Relaxed structures from a DFT study of the aqueous half-reaction [CrO3Cl]⁻ + 2 H2O + 3 H⁺ + 3 e⁻ ⇌ [CrCl(OH)3(H2O)2]⁻

They can include metastable forms and fragments. Learned potentials proposed many of the starting structures.

A dissolved species (1 Cl, 1 Cr, 7 H and 5 O atoms, charge -1, quartet), relaxed in B3LYP-D4 in a continuum of water:
14
pbc="F F F"
Cr -0.26 0.199 0.079
Cl 0.837 1.979 1.411
O -0.663 -1.347 -0.991
O -1.396 -0.309 1.536
O -1.554 1.327 -0.774
O 1.37 -0.999 0.84
O 1.124 0.826 -1.454
H -1.444 -1.186 -1.539
H -1.947 -1.061 1.272
H -2.347 1.402 -0.223
H 1.074 -1.846 1.212
H 1.789 -0.523 1.577
H 1.786 1.44 -1.091
H 1.63 0.099 -1.853

A dissolved species (1 Cl, 1 Cr, 5 H and 4 O atoms, charge -1, quartet), relaxed in B3LYP-D4 in a continuum of water:
11
pbc="F F F"
Cr 0.018 -0.103 0.356
Cl 2.167 -0.592 1.322
O -1.693 -0.416 -0.41
O 0.441 1.584 -0.358
O -0.759 0.293 2.036
O 0.724 -1.18 -1.356
H -0.08 0.475 2.703
H 1.675 -1.1 -1.535
H -2.411 -0.033 0.115
H -0.357 2.028 -0.684
H 0.275 -0.956 -2.188

A dissolved species (1 Cl, 1 Cr, 7 H and 5 O atoms, charge -1, quartet), relaxed in B3LYP-D4 in a continuum of water:
14
pbc="F F F"
Cr 0.239 -0.319 -0.117
Cl 1.4 -0.876 1.999
O 1.804 -0.241 -1.219
O -0.942 0.376 -1.466
O -0.138 -2.16 -0.49
O 0.675 1.716 0.453
O -1.496 -0.188 1.17
H 1.976 -1.108 -1.614
H -0.47 0.491 -2.303
H -0.67 -2.226 -1.297
H -0.064 2.332 0.32
H 0.913 1.785 1.393
H -2.008 0.631 1.069
H -1.221 -0.213 2.103

A dissolved species (1 Cl, 1 Cr, 7 H and 5 O atoms, charge -1, quartet), relaxed in B3LYP-D4 in a continuum of water:
14
pbc="F F F"
Cr 0.259 -0.313 -0.063
Cl 1.173 -0.636 2.217
O 1.941 -0.261 -0.979
O -0.774 0.219 -1.595
O -0.008 -2.194 -0.315
O 0.552 1.781 0.369
O -1.62 -0.154 1.003
H 2.201 -1.154 -1.248
H -0.222 0.246 -2.389
H -0.418 -2.352 -1.178
H -0.191 2.346 0.1
H 0.678 1.94 1.32
H -2.128 0.649 0.798
H -1.444 -0.116 1.959

A dissolved species (1 Cl, 1 Cr, 7 H and 5 O atoms, charge -1, quartet), relaxed in B3LYP-D4 in a continuum of water:
14
pbc="F F F"
Cr -0.307 -0.245 0.265
Cl -1.945 1.477 -0.386
O 1.178 -1.46 0.391
O -0.5 -0.01 2.16
O 0 -0.422 -1.872
O -1.618 -1.644 0.206
O 1.113 1.37 0.224
H 0.06 0.72 2.463
H 1.304 -1.755 1.304
H 0.79 2.136 -0.28
H 0.929 -0.342 -2.148
H -2.504 -1.253 0.174
H 1.972 1.138 -0.165
H -0.472 0.289 -2.338

A dissolved species (1 Cl, 1 Cr, 7 H and 5 O atoms, charge -1, quartet), relaxed in B3LYP-D4 in a continuum of water:
14
pbc="F F F"
Cr 0.188 0.153 0.193
Cl 0.683 -0.058 2.513
O 1.745 1.186 -0.246
O -0.44 0.165 -1.833
O 1.015 -1.564 -0.248
O -0.91 1.758 0.391
O -1.65 -0.943 0.512
H 2.509 0.596 -0.319
H -0.396 1.051 -2.228
H 0.122 -0.395 -2.393
H 1.478 -1.938 0.515
H -0.605 2.315 1.121
H -1.499 -1.829 0.88
H -2.24 -0.498 1.141

A dissolved species with 12 outer waters (1 Cl, 1 Cr, 31 H and 17 O atoms, charge -1, quartet), relaxed in B3LYP-D4 in a continuum of water:
50
pbc="F F F"
Cr -0.1 0.068 0.483
Cl 0.736 -0.993 2.576
O 1.67 0.125 -0.3
O -0.916 1.084 -0.979
O -0.552 -1.637 -0.312
O 0.241 1.914 1.418
O -1.97 0.053 1.442
H 1.993 -0.75 -0.589
H -0.637 0.771 -1.858
H -0.228 -1.715 -1.232
H 0.328 2.649 0.768
H 1.018 1.964 2.035
H -2.691 0.471 0.918
H -1.982 0.421 2.357
O 0.886 -3.645 0.63
H 0.275 -2.911 0.311
H 1.142 -3.337 1.515
O 0.304 0.567 -3.621
H 1.03 1.13 -3.242
H 0.159 0.883 -4.524
O -3.169 -1.92 -0.789
H -3.485 -0.997 -0.839
H -2.189 -1.824 -0.603
O -3.492 0.932 -0.636
H -3.962 1.769 -0.766
H -2.53 1.091 -0.896
O 0.151 3.469 -0.828
H -0.37 2.62 -0.988
H -0.473 4.201 -0.935
O -4.107 -2.81 1.63
H -3.787 -2.507 0.743
H -4.603 -3.622 1.448
O 2.152 1.941 -2.186
H 1.612 2.689 -1.867
H 2.006 1.245 -1.478
O -1.544 0.683 4.066
H -1.248 1.596 4.203
H -0.721 0.18 3.895
O 3.803 1.141 0.894
H 2.99 0.759 0.44
H 4.061 1.898 0.349
O 2.357 1.756 3.11
H 3 1.602 2.37
H 2.055 0.855 3.332
O 2.634 -2.488 -1.136
H 2.141 -3.027 -0.467
H 3.533 -2.848 -1.169
O 0.546 -2.104 -2.961
H 1.39 -2.229 -2.479
H 0.541 -1.164 -3.253

A dissolved species with 12 outer waters (1 Cl, 1 Cr, 31 H and 17 O atoms, charge -1, quartet), relaxed in B3LYP-D4 in a continuum of water:
50
pbc="F F F"
Cr 0.67 -0.391 -0.346
Cl 1.909 -1.162 1.638
O 2.225 -0.732 -1.481
O -0.428 0.193 -1.85
O -0.014 -2.205 -0.524
O 1.336 1.584 -0.168
O -0.889 0.148 0.914
H 2.553 -1.633 -1.346
H -0.021 -0.072 -2.694
H 0.492 -2.818 0.03
H 0.722 2.207 -0.62
H 1.51 1.971 0.734
H -1.561 0.801 0.582
H -0.598 0.469 1.804
O -2.639 -2.443 -0.067
H -1.646 -2.397 -0.176
H -2.948 -1.75 -0.691
O 4.372 0.812 -1.021
H 3.558 0.254 -1.199
H 4.201 1.649 -1.478
O -0.202 -3.068 -3.076
H 0.279 -2.383 -3.573
H -0.127 -2.765 -2.13
O -3.439 -1.628 2.391
H -4.037 -2.331 2.686
H -3.108 -1.925 1.5
O -2.782 1.852 -0.04
H -3.097 1.179 -0.685
H -2.177 2.408 -0.574
O 0.083 0.727 3.394
H -0.661 0.297 3.889
H 0.722 0.01 3.214
O -0.666 2.776 -1.609
H -0.618 1.801 -1.869
H -0.551 3.289 -2.422
O 4.21 1.033 1.753
H 4.332 1.068 0.773
H 3.625 0.255 1.857
O -3.02 -0.284 -1.789
H -3.386 -0.312 -2.685
H -2.026 -0.151 -1.892
O 1.95 2.616 2.235
H 2.81 2.135 2.217
H 1.368 2.099 2.825
O 1.343 -0.788 -3.963
H 1.798 -0.734 -3.069
H 1.819 -0.184 -4.551
O -2.041 -0.563 4.499
H -2.529 -0.945 3.726
H -2.676 0.031 4.927
